Relaxed structures: amorphous SiO2/HfO2 with an oxide layer of 75% Pa and 25% Sc

Each slab has the added oxide between SiO2 below and HfO2 above. Learned potentials melted, quenched and relaxed it. DFT then relaxed only its middle, for up to 12 steps.

A slab (Hf24O114Pa6Sc2Si24), relaxed in r2SCAN:
170
Lattice="10.5 0 0 0 10.5 0 0 0 30" pbc="T T F"
O 3.967 4.629 5.382
O 3.258 1.998 5.617
O 1.226 3.705 5.674
O 4.621 7.228 5.715
Si 2.859 3.557 5.977
O 6.643 5.344 6.045
Si 5.016 5.669 6.129
O 9.648 1.973 6.446
O 9.304 4.615 6.425
O 6.356 9.007 6.38
O 3.869 9.921 6.434
O 8.404 7.239 6.483
Si 4.815 8.59 6.649
O 8.76 9.915 6.607
Si 10.417 3.417 6.656
Si 8.084 5.656 6.81
Si 3.644 0.997 6.864
Si 7.81 8.662 7.012
Si 8.967 0.831 7.394
O 5.014 1.647 7.453
O 2.965 3.715 7.589
O 4.716 5.544 7.707
O 2.458 1.23 8.006
O 7.546 1.38 7.953
O 0.539 3.223 8.175
O 4.599 8.04 8.179
O 8.011 5.58 8.439
O 2.336 6.853 8.363
Si 2.073 2.758 8.541
Si 6.07 1.26 8.6
Si 3.93 6.607 8.605
O 7.625 8.585 8.645
O 9.85 0.458 8.689
O 5.637 10.237 8.968
O 10.43 6.488 9.163
O 0.984 8.976 9.254
Si 1.225 7.343 9.43
Si 9.129 5.714 9.65
Si 6.543 9.181 9.754
O 5.891 2.221 9.899
Si 0.205 10.24 9.895
O 2.056 3.478 10.042
O 4.341 6.154 10.085
O 10.005 4.536 10.452
O 8.382 6.743 10.627
O 7.452 10.185 10.65
O 1.419 0.506 10.7
O 1.588 6.299 10.746
Si 1.122 4.6 10.826
O 5.647 8.394 10.812
O 9.853 9.674 11.175
Si 6.064 2.921 11.354
O 7.492 3.636 11.54
Si 4.889 5.695 11.541
O 4.912 4.077 11.558
O 2.216 8.609 11.861
Si 8.409 9.833 11.866
Si 2.138 10.27 12.004
O 6.315 6.254 12.122
Si 7.831 6.805 12.118
O 3.758 0.032 12.231
Sc 4.339 8.599 12.324
O 1.548 4.587 12.386
O 3.874 6.48 12.543
O 5.945 1.879 12.623
O 7.962 8.4 12.618
Sc 1.914 6.662 12.838
O 8.216 0.503 12.936
O 10.068 3.073 13.072
O 8.774 5.968 13.086
O 1.6 0.252 13.433
Pa 8.283 3.884 13.587
Si 6.863 1.056 13.713
O 6.102 10.217 14.23
Hf 0.953 3.87 14.297
O 3.61 8.621 14.317
O 2.562 2.676 14.524
O 1.157 5.93 14.513
O 6.617 4.85 14.599
Pa 3.424 0.402 14.727
O 7.47 2.114 14.782
O 9.618 9.733 14.894
Pa 7.752 8.706 15.246
O 9.664 4.229 15.281
O 4.061 5.6 15.332
O 4.594 1.769 15.608
Si 5.704 5.585 15.682
O 5.972 7.193 15.796
O 8.984 7.198 15.758
Si 0.037 0.082 15.937
O 10.098 1.636 15.988
Hf 3.658 3.578 16.018
O 1.694 10.483 16.018
Hf 3.699 7.651 16.153
O 1.745 4.183 16.51
Pa 0.083 6.136 16.773
O 1.804 7.594 16.752
O 4.282 9.481 16.764
O 7.562 9.732 16.918
O 5.527 4.58 16.958
Pa 8.77 2.862 17.229
O 10.255 9.836 17.357
O 8.908 4.905 17.485
O 3.648 2.919 17.891
O 4.161 7.33 18.193
O 6.903 2.813 18.421
O 9.999 7.609 18.372
O 10.386 3.004 18.484
Pa 1.78 9.658 18.494
O 1.624 1.188 18.646
O 7.125 7.88 18.556
Hf 5.355 9.073 18.632
Hf 1.859 3.582 18.73
O 0.853 5.456 18.745
O 8.794 1.011 18.769
Hf 8.718 9.371 18.756
Hf 5.163 3.862 18.951
O 3.603 9.839 19.346
O 3.306 4.816 19.525
O 6.736 10.267 19.531
O 5.657 5.516 19.896
O 0.118 10.006 19.858
Hf 0.008 1.556 20.071
Hf 7.141 1.633 20.114
Hf 3.719 6.684 20.09
Hf 10.408 6.665 20.118
O 8.805 5.553 20.228
Hf 7.229 6.698 20.181
O 1.891 7.655 20.333
O 5.45 2.699 20.538
O 5.302 8 20.529
O 1.525 2.908 20.57
O 8.809 8.165 20.584
O 8.819 2.576 20.69
O 0.069 1.543 22.247
O 7.071 1.545 22.25
O 0.072 6.792 22.247
O 3.574 1.543 22.252
O 3.574 6.793 22.25
O 7.067 6.794 22.252
O 0.073 4.068 22.442
O 3.575 4.07 22.443
O 7.069 4.071 22.444
O 0.072 9.32 22.442
O 3.575 9.32 22.443
O 7.07 9.322 22.442
Hf 1.824 2.954 22.73
Hf 5.322 2.953 22.734
Hf 8.821 2.954 22.732
Hf 1.822 8.205 22.729
Hf 5.322 8.203 22.733
Hf 8.821 8.205 22.731
Hf 0.073 0.292 23.832
Hf 3.575 0.289 23.834
Hf 7.073 0.29 23.834
Hf 0.073 5.54 23.831
Hf 3.574 5.54 23.834
Hf 7.071 5.539 23.836
O 1.818 1.585 24.204
O 5.326 1.584 24.21
O 8.824 1.584 24.207
O 1.819 6.834 24.201
O 5.322 6.833 24.208
O 8.824 6.831 24.201
O 1.825 4.392 24.257
O 5.32 4.389 24.265
O 8.821 4.39 24.258
O 1.825 9.644 24.255
O 5.323 9.641 24.261
O 8.821 9.642 24.258

A slab (Hf24O114Pa6Sc2Si24), relaxed in r2SCAN:
170
Lattice="10.5 0 0 0 10.5 0 0 0 30" pbc="T T F"
O 2.502 4.258 5.285
O 5.231 5.897 5.507
O 10.445 3.09 5.703
Si 3.899 4.96 5.934
O 7.493 2.953 6.128
O 7.966 6.501 6.163
Si 1.437 3.488 6.298
O 4.702 3.563 6.262
Si 9.06 3.06 6.643
Si 6.396 6.218 6.651
O 0.376 6.528 6.676
O 3.147 6.063 6.907
O 2.119 2.193 6.962
Si 6.14 3.351 7.011
Si 9.309 6.097 7.046
O 9.16 4.525 7.288
O 5.918 7.503 7.506
O 6.425 4.864 7.588
Si 1.668 5.991 7.597
O 9.197 1.808 7.677
O 1.319 4.409 7.658
O 5.834 2.175 8.081
O 5.696 10.062 8.245
O 3.481 0.656 8.326
Si 2.323 1.757 8.514
O 9.209 6.753 8.495
Si 5.029 0.92 8.745
Si 6.169 8.598 8.666
O 7.749 8.847 8.857
O 0.892 1.212 9.036
O 1.892 6.64 9.077
Si 9.854 1.72 9.159
Si 8.512 7.634 9.622
O 0.698 9.068 9.629
O 2.887 2.603 9.79
O 9.296 0.386 9.94
Si 1.816 7.99 10.037
O 5.541 7.987 10.024
O 9.338 2.929 10.13
O 3.126 9 10.206
O 5.067 0.625 10.347
O 7.645 6.489 10.325
Si 10.088 9.697 10.678
O 9.188 8.371 10.87
Si 3.998 10.103 11.039
Si 2.915 2.352 11.437
O 1.423 7.34 11.479
Si 5.167 7.606 11.533
Si 8.704 3.232 11.643
O 7.468 4.355 11.612
O 3.878 6.644 11.627
Si 7.603 5.952 11.829
O 3.156 0.696 11.897
O 4.205 3.212 11.902
O 4.801 9.12 12.134
O 0.142 10.071 12.14
O 1.591 2.709 12.178
O 8.029 1.899 12.299
O 6.19 6.654 12.368
Si 2.505 6.761 12.519
O 9.761 3.892 12.608
O 8.703 6.484 12.85
O 2.379 5.304 13.138
Pa 4.68 4.46 13.538
Sc 0.892 3.884 13.612
Si 7.243 1.8 13.729
O 2.813 7.873 13.668
Si 10.317 10.001 13.744
O 6.326 0.443 13.787
O 6.179 3.039 13.839
O 8.761 9.875 14.114
O 0.549 0.753 14.447
Si 8.965 6.129 14.431
O 0.504 8.668 14.431
Pa 4.383 10.375 14.402
O 0.028 5.761 14.603
O 3.439 3.35 14.67
O 7.907 4.967 14.842
O 8.182 1.948 15.042
Si 1.922 8.239 15.017
O 4.775 5.868 15.125
O 5.422 8.742 15.128
O 8.546 7.411 15.368
O 0.515 3.403 15.584
O 2.843 9.403 15.693
O 4.611 1.162 15.788
Pa 7.693 9.218 15.92
O 2.046 7.048 16.093
Pa 0.316 1.482 16.485
Pa 7.767 3.601 16.502
Sc 0.814 5.342 16.465
Hf 3.795 2.914 16.684
O 5.746 3.573 16.656
Pa 4.423 7.202 16.725
O 2.311 1.55 16.884
O 2.591 4.538 17.027
O 9.496 10 17.003
O 6.685 0.017 17.119
O 9.367 5.053 17.149
O 6.256 7.756 17.307
O 9.164 2.251 17.467
O 4.096 6.104 18.543
O 4.115 8.633 18.646
O 3.976 3.222 18.743
O 0.881 5.927 18.706
O 0.813 0.675 18.78
O 4.214 0.587 18.89
O 0.811 3.414 18.875
O 7.791 3.839 18.89
O 0.848 8.684 18.867
Hf 5.89 9.884 18.868
O 7.834 8.937 18.98
Hf 2.581 4.718 19.132
Hf 9.662 4.671 19.097
Hf 9.652 9.893 19.086
Hf 2.507 10.043 19.246
O 6.374 1.024 19.932
O 9.31 1.053 20.218
O 9.335 6.32 20.202
Hf 4.33 2.107 20.333
O 6.113 6.347 20.344
Hf 0.809 7.322 20.323
Hf 4.338 7.271 20.321
Hf 0.738 2.075 20.372
Hf 7.683 2.459 20.369
Hf 7.668 7.494 20.432
O 2.572 6.211 20.601
O 2.48 0.96 20.662
O 2.53 3.474 20.836
O 2.543 8.743 20.81
O 9.634 8.75 20.846
O 5.89 8.842 20.753
O 5.924 3.348 20.913
O 9.571 3.51 20.853
O 0.758 2.328 22.484
O 4.255 2.328 22.484
O 7.757 2.331 22.483
O 0.759 7.579 22.486
O 4.256 7.579 22.487
O 7.76 7.58 22.486
O 0.763 4.856 22.681
O 4.262 4.855 22.68
O 7.762 4.857 22.678
O 0.761 10.104 22.68
O 4.261 10.104 22.68
O 7.761 10.105 22.677
Hf 2.511 3.74 22.97
Hf 6.012 3.741 22.968
Hf 9.512 3.742 22.968
Hf 2.511 8.991 22.972
Hf 6.011 8.992 22.969
Hf 9.511 8.992 22.97
Hf 0.762 1.077 24.068
Hf 4.262 1.077 24.069
Hf 7.762 1.078 24.067
Hf 0.763 6.327 24.07
Hf 4.263 6.325 24.07
Hf 7.763 6.326 24.07
O 2.508 2.37 24.443
O 6.009 2.371 24.439
O 9.509 2.371 24.439
O 2.508 7.62 24.445
O 6.009 7.621 24.442
O 9.511 7.621 24.444
O 2.514 5.178 24.495
O 6.014 5.18 24.494
O 9.513 5.18 24.494
O 2.512 10.429 24.494
O 6.013 10.43 24.493
O 9.511 10.43 24.494

A slab (Hf24O114Pa6Sc2Si24), relaxed in r2SCAN:
170
Lattice="10.5 0 0 0 10.5 0 0 0 29" pbc="T T F"
O 4.016 4.548 5.063
O 9.2 5.596 5.134
O 5.059 8.904 5.143
O 1.372 5.433 5.182
O 3.246 7.139 5.242
O 6.581 5.103 5.269
O 7.426 7.683 5.308
O 5.934 2.507 5.426
O 7.062 10.428 5.38
O 8.515 2.015 5.529
O 2.529 9.743 5.521
Si 2.9 5.617 5.65
O 0.161 3.307 5.702
Si 5.436 4.038 5.734
Si 7.759 6.128 5.717
O 0.315 0.647 5.832
Si 3.629 8.592 5.814
Si 6.535 8.962 5.809
Si 0.003 4.905 5.856
Si 7.073 1.446 5.96
Si 9.963 1.967 6.232
Si 1.467 10.311 6.605
O 5.168 4.098 7.349
O 2.956 5.472 7.275
O 7.894 6.068 7.328
O 0.84 8.974 7.324
O 3.792 8.636 7.45
O 6.391 8.9 7.448
O 10.377 5.223 7.454
O 7.075 1.338 7.578
O 2.117 0.875 7.679
O 5.305 6.587 7.809
O 9.82 1.981 7.852
Si 4.356 5.309 8.073
O 4.625 1.343 8.158
Si 5.158 8.145 8.191
Si 9.157 5.873 8.307
O 9.48 7.537 8.455
Si 0.4 8.266 8.718
Si 3.132 1.35 8.808
Si 6.066 1.426 8.828
O 2.817 2.888 9.178
Si 9.59 1.661 9.413
O 1.289 7.05 9.404
O 8.727 0.294 9.547
O 6.15 0.072 9.692
O 4.059 5.131 9.652
O 6.253 2.692 9.829
O 7.06 5.177 9.838
O 9.627 5.466 9.85
O 5.158 8.037 9.815
O 0.532 9.414 9.834
O 8.799 2.96 9.947
O 2.813 0.414 10.109
O 0.411 1.431 10.348
Si 2.99 4.048 10.264
Si 7.417 3.665 10.434
Si 0.601 5.99 10.433
O 1.556 4.695 10.547
Si 7.522 10.218 10.452
Si 1.297 0.07 10.672
O 7.577 8.637 10.726
Pa 6.467 6.874 11.064
O 3.649 3.534 11.621
O 7.444 0.62 11.788
O 0.277 6.499 11.932
O 7.628 3.97 12.003
O 1.369 10.06 12.195
O 8.084 6.71 12.388
Sc 9.205 4.965 12.687
O 5.464 6.799 13.009
Sc 1.303 8.172 13.062
Si 3.705 3.317 13.21
O 2.862 7.039 13.218
Si 7.995 0.469 13.286
O 8.599 9.445 13.363
O 9.134 1.593 13.537
O 4.79 2.176 13.564
O 2.383 2.459 13.716
O 3.946 4.739 13.945
Si 4.139 6.382 13.93
O 0.09 4.041 14.023
O 6.755 0.517 14.323
Pa 8.262 7.692 14.433
O 10.404 7.701 14.507
Pa 0.401 1.979 14.649
O 8.692 5.544 14.557
O 2.215 9.267 14.733
Pa 3.844 0.687 14.78
O 10.38 0.099 15.461
O 4.387 6.868 15.477
O 4.866 9.606 15.753
Pa 10.446 5.446 15.921
O 2.264 1.083 15.951
O 7.695 9.001 15.952
Hf 6.639 0.33 16.276
O 5.021 1.754 16.327
O 0.552 3.136 16.434
O 1.34 6.733 16.441
Pa 1.06 9.164 16.424
O 9.014 6.897 16.617
O 8.027 1.639 16.703
Hf 4.652 7.902 17.122
O 6.333 6.83 17.649
O 2.902 8.905 17.709
O 9.42 4.469 17.804
O 2.815 3.884 17.912
O 6.224 4.013 17.904
O 9.78 9.085 17.885
O 6.307 9.342 17.872
Hf 7.983 8.056 17.957
O 1.077 0.401 18.157
Hf 8.034 2.896 18.245
Hf 1.127 2.523 18.339
Hf 4.544 2.614 18.279
O 4.521 0.598 18.508
O 4.21 6.446 18.812
O 9.677 1.833 19.014
O 6.572 1.76 19.113
Hf 6.158 5.462 19.245
O 0.988 6.318 19.219
O 2.734 1.839 19.319
Hf 2.691 5.277 19.404
O 8.13 6.64 19.427
Hf 2.803 10.283 19.367
Hf 9.943 10.354 19.439
Hf 9.755 5.428 19.564
Hf 6.092 10.39 19.581
O 8.029 9.471 19.827
O 0.912 3.863 19.916
O 4.563 4.046 19.929
O 7.985 4.097 19.984
O 4.482 9.211 20.067
O 1.045 9.346 20.082
O 2.752 5.225 21.621
O 6.254 5.226 21.62
O 9.752 5.225 21.619
O 2.751 10.477 21.632
O 6.254 10.476 21.63
O 9.75 10.476 21.635
O 2.752 2.696 21.819
O 6.249 2.697 21.82
O 9.75 2.698 21.821
O 6.25 7.95 21.824
O 9.752 7.95 21.825
O 2.752 7.951 21.825
Hf 1.002 3.811 22.102
Hf 4.501 3.81 22.104
Hf 8 3.812 22.102
Hf 1.002 9.064 22.117
Hf 4.502 9.063 22.114
Hf 8.001 9.064 22.116
Hf 2.751 1.227 23.214
Hf 6.251 1.225 23.213
Hf 9.75 1.229 23.216
Hf 2.751 6.472 23.207
Hf 6.25 6.473 23.207
Hf 9.751 6.471 23.207
O 1.001 2.373 23.631
O 4.499 2.371 23.635
O 7.999 2.373 23.633
O 1.001 5.176 23.577
O 4.502 5.176 23.577
O 8.004 5.178 23.577
O 1.001 7.617 23.636
O 4.5 7.617 23.637
O 7.999 7.617 23.635
O 1.002 10.431 23.592
O 4.505 10.429 23.588
O 7.999 10.43 23.591

A slab (Hf24O114Pa6Sc2Si24), relaxed in r2SCAN:
170
Lattice="10.5 0 0 0 10.5 0 0 0 30" pbc="T T F"
O 4.233 2.712 5.53
O 6.726 3.791 5.46
O 1.91 1.123 5.92
O 9.252 4.657 5.957
Si 5.255 3.833 6.146
O 4.84 5.424 6.124
O 0.233 6.815 6.274
O 0.331 9.541 6.295
Si 3.357 1.663 6.447
Si 7.985 3.82 6.488
O 4.16 0.255 6.674
O 8.543 8.26 6.749
O 8.288 2.269 6.807
Si 10.364 5.351 6.912
Si 10.164 8.204 6.909
Si 1.011 0.326 7.021
O 1.026 4.237 7.055
O 6.202 9.382 7.148
O 4.175 7.852 7.28
Si 4.406 6.244 7.49
Si 4.647 9.438 7.527
O 10.489 1.35 7.727
O 2.946 2.609 7.728
O 5.408 3.419 7.742
Si 7.622 9.087 7.802
O 7.623 4.59 7.878
O 3.037 5.492 7.881
Si 8.918 1.454 8.045
Si 2.288 4.052 8.056
O 8.337 10.475 8.139
O 1.908 10.267 8.245
O 9.9 5.67 8.444
O 10.433 8.205 8.523
Si 6.268 4.406 8.732
O 5.475 5.844 8.698
O 4.267 9.809 9.069
O 7.386 8.302 9.187
O 8.599 2.178 9.443
Si 10.288 6.881 9.45
O 2.028 3.829 9.627
Si 2.729 10.057 9.617
O 6.186 3.604 10.104
O 1.205 6.543 10.223
O 1.995 8.863 10.383
O 9.16 7.057 10.604
Si 7.814 7.94 10.665
O 2.632 0.691 10.764
Si 9.172 2.798 10.86
O 10.343 3.917 10.898
Si 1.472 3.85 11.123
O 3.885 7.449 11.17
Si 2.211 7.475 11.153
O 8.046 9.386 11.336
O 6.581 7.146 11.363
Si 6.472 2.888 11.536
O 6.521 1.241 11.626
O 9.624 1.476 11.62
O 7.991 3.421 11.795
O 2.374 4.915 11.979
Si 5.246 7.784 12.049
O 1.667 2.552 12.087
Si 7.081 10.321 12.244
Si 2.019 0.976 12.257
O 5.717 9.346 12.412
O 5.388 3.523 12.527
O 1.659 7.51 12.668
O 0.708 0.165 12.892
Si 9.738 0.899 13.122
O 8.245 0.196 13.398
O 3.166 0.801 13.381
O 4.894 6.908 13.381
Pa 3.907 4.696 13.504
O 10.403 5.752 13.84
Si 1.07 6.84 14.049
O 9.963 1.98 14.334
Sc 9.896 4.104 14.745
O 2.386 6.019 14.693
O 2.894 3.338 14.77
O 5.429 2.142 14.971
O 0.736 7.988 15.106
O 6.224 8.845 15.173
Pa 3.519 1.196 15.442
O 4.647 5.264 15.38
Pa 4.505 7.617 15.564
O 3.227 9.411 15.722
O 8.302 3.471 15.842
O 0.663 3.855 16.228
O 1.556 0.907 16.406
O 7.643 0.85 16.515
Hf 2.697 4.727 16.533
Sc 1.21 9.195 16.529
O 9.84 10.14 16.48
Pa 9.986 1.653 16.73
Pa 6.502 2.599 16.668
Pa 7.534 9.093 16.829
O 8.732 7.467 16.923
O 4.899 0.698 17.004
O 4.109 3.348 17.136
O 3.257 6.85 17.143
O 5.756 7.495 17.219
O 8.243 2.577 18.315
O 0.674 8.528 18.426
O 2.511 4.741 18.521
O 0.289 2.371 18.64
O 8.099 5.524 18.737
O 8.482 9.175 18.747
O 5.757 2.225 18.848
O 0.149 5.614 18.833
O 5.928 9.29 18.797
Hf 9.416 7.275 18.866
Hf 4.597 0.378 18.992
O 5.193 5.519 19.019
Hf 4.497 7.487 18.952
O 3.29 9.354 19.119
Hf 9.411 4.012 19.172
O 3.156 1.748 19.34
Hf 4.165 3.701 19.28
O 2.835 7.11 20.137
Hf 1.572 8.874 20.189
Hf 1.479 2.163 20.326
Hf 1.617 5.521 20.274
Hf 6.815 5.623 20.325
Hf 7.096 2.123 20.42
Hf 7.201 9.237 20.404
O 8.088 7.351 20.464
O 8.142 0.49 20.6
O 0.87 0.271 20.672
O 8.109 3.877 20.682
O 5.572 7.426 20.722
O 5.548 0.412 20.799
O 0.239 3.838 20.784
O 5.58 3.808 20.841
O 2.789 3.85 20.769
O 0.31 7.346 20.767
O 1.486 2.104 22.455
O 6.736 2.107 22.455
O 1.483 5.595 22.457
O 6.735 5.597 22.457
O 1.482 9.095 22.453
O 6.731 9.1 22.451
O 9.457 2.098 22.649
O 4.203 9.093 22.649
O 9.455 9.099 22.643
O 4.208 2.097 22.655
O 4.206 5.595 22.656
O 9.456 5.597 22.653
Hf 0.069 0.348 22.935
Hf 5.317 0.345 22.937
Hf 0.072 3.848 22.939
Hf 5.322 3.847 22.943
Hf 0.069 7.347 22.936
Hf 5.317 7.345 22.939
Hf 2.733 2.094 24.042
Hf 7.984 2.096 24.039
Hf 2.732 5.592 24.044
Hf 7.984 5.597 24.042
Hf 2.731 9.091 24.04
Hf 7.983 9.097 24.035
O 1.435 0.349 24.409
O 6.686 0.351 24.408
O 1.439 3.847 24.417
O 6.69 3.85 24.418
O 1.435 7.344 24.412
O 6.687 7.352 24.41
O 3.876 0.339 24.462
O 9.128 0.345 24.46
O 3.881 3.843 24.469
O 9.131 3.846 24.462
O 3.877 7.344 24.467
O 9.128 7.35 24.461

A slab (Hf24O114Pa6Sc2Si24), relaxed in r2SCAN:
170
Lattice="10.5 0 0 0 10.5 0 0 0 30" pbc="T T F"
O 2.177 1.953 5.18
O 4.917 3.121 5.442
O 10.025 1.533 5.598
O 7.594 2.522 5.694
O 1.139 9.95 5.7
O 7.888 10.375 5.827
Si 1.027 1.058 5.958
Si 3.613 2.255 5.953
O 4.228 0.771 6.127
Si 8.544 1.323 6.243
O 7.317 7.693 6.224
Si 6.32 3.353 6.279
O 6.665 4.953 6.287
O 0.892 7.412 6.439
O 9.104 5.886 6.56
O 3.289 8.769 6.578
Si 1.653 8.799 6.747
O 0.946 4.78 6.781
Si 7.343 9.203 6.827
Si 7.544 6.204 6.867
Si 0.102 6.146 7.089
Si 4.272 9.977 7.097
O 5.803 9.532 7.219
O 3.107 3.1 7.253
O 1.308 1.248 7.564
O 6.145 2.661 7.758
Si 2.081 4.221 7.788
O 8.712 1.345 7.888
O 3.034 5.487 8.144
O 8.376 9.32 8.107
O 1.35 9.315 8.289
O 7.179 6.339 8.446
O 3.615 0.023 8.482
Si 2.012 0.276 8.675
O 10.498 6.438 8.668
Si 8.544 0.18 9.011
Si 5.549 3.078 9.229
O 1.308 3.873 9.204
O 5.502 4.666 9.225
O 4.656 7.003 9.495
O 4.046 2.59 9.582
Si 6.06 6.132 9.574
Si 3.401 5.956 9.72
O 9.862 10.288 9.841
O 7.19 0.214 9.853
O 2.08 0.89 10.158
Pa 0 8.163 10.209
O 1.863 6.232 10.294
O 6.47 2.547 10.457
Si 0.949 4.843 10.471
Si 3.511 1.506 10.679
O 4.761 0.494 10.877
O 9.975 5.337 10.911
Si 6.327 0.98 10.973
O 6.764 6.205 11.017
O 3.849 5.215 11.145
O 1.5 8.646 11.296
O 1.287 3.911 11.791
O 9.149 8.272 11.766
O 3.24 2.17 12.107
O 5.999 8.341 12.427
O 6.785 0.752 12.453
Si 6.455 6.82 12.513
O 9.735 2.135 12.717
Pa 9.166 4.162 12.672
Si 3.729 5.639 12.753
Si 2.265 3.17 12.905
O 2.654 6.772 13.129
O 5.271 5.939 13.197
O 0.887 10.445 13.245
O 7.899 6.684 13.303
Si 8.911 8.054 13.393
Sc 2.063 8.899 13.379
O 3.17 4.332 13.58
Hf 6.009 9.874 13.691
Si 0.202 1.282 13.758
O 1.413 2.393 14.014
O 7.667 3.971 13.995
O 10.383 4.882 14.011
O 10.362 7.691 14.003
O 3.955 9.63 13.971
O 8.04 9.253 14.07
Sc 1.183 6.306 14.754
O 6.452 1.3 14.98
O 9.802 0.99 15.077
O 2.124 8.069 15.357
O 5.91 9.351 15.701
O 3.961 1.415 16.018
Hf 7.478 4.159 15.967
Pa 8.127 0.337 16.176
Si 5.483 1.877 16.214
Pa 3.862 9.335 16.217
O 5.604 3.505 16.264
O 2.119 10.329 16.271
O 8.233 5.791 16.608
O 9.341 9.054 16.57
O 8.483 2.647 16.723
O 0.952 6.112 16.697
O 4.779 5.99 16.986
Pa 0.644 8.624 17.296
O 6.232 1.126 17.453
Hf 2.645 1.586 17.687
O 1.803 3.389 17.719
O 3.978 10.357 18.127
O 1.048 0.464 18.22
O 8.581 0.603 18.196
Pa 4.853 4.811 18.443
Hf 1.051 5.084 18.4
O 2.246 8.23 18.371
O 7.093 4.13 18.466
O 4.374 2.622 18.585
Hf 8.284 5.828 18.623
O 10.068 6.913 18.679
Hf 8.479 2.607 18.81
O 9.716 4.199 18.819
O 2.918 5.689 18.947
O 6.558 6.798 18.908
Hf 5.052 0.788 19.542
O 10.006 9.365 19.506
O 6.412 9.713 19.633
O 6.888 1.786 20.021
Hf 1.101 0.071 20.123
O 2.884 1.234 20.065
Hf 8.248 10.334 20.101
O 9.881 1.538 20.177
Hf 2.918 7.253 20.383
Hf 10.049 7.569 20.628
Hf 6.216 7.763 20.586
O 4.375 8.544 20.563
O 4.783 5.941 20.702
O 8.483 5.917 20.709
O 1.098 5.951 20.663
O 1.414 8.63 20.891
O 8.188 8.494 20.974
O 1.3 3.347 21.603
O 4.77 3.33 21.563
O 8.293 3.337 21.612
O 4.895 0.836 21.766
O 8.224 0.762 21.916
O 1.198 0.904 21.958
Hf 3.029 2.325 22.026
Hf 6.536 2.367 22.094
Hf 10.044 2.391 22.118
O 3.007 6.77 22.468
O 6.509 6.769 22.463
O 10.021 6.765 22.467
Hf 1.279 5.232 22.667
Hf 4.779 5.235 22.665
Hf 8.283 5.233 22.665
O 3.012 9.34 23.145
O 6.517 9.341 23.133
O 10.012 9.336 23.148
O 3.027 4.247 23.164
O 6.529 4.249 23.162
O 10.027 4.242 23.172
Hf 1.257 10.438 23.692
Hf 4.759 10.441 23.682
Hf 8.26 10.44 23.694
O 3.017 1.276 23.847
O 6.516 1.276 23.849
O 10.018 1.272 23.865
Hf 3.014 7.672 24.274
Hf 6.515 7.677 24.268
Hf 10.018 7.669 24.275
O 1.269 6.418 24.412
O 4.768 6.422 24.406
O 8.268 6.424 24.403
O 1.264 8.858 24.994
O 4.77 8.863 24.985
O 8.258 8.861 24.994
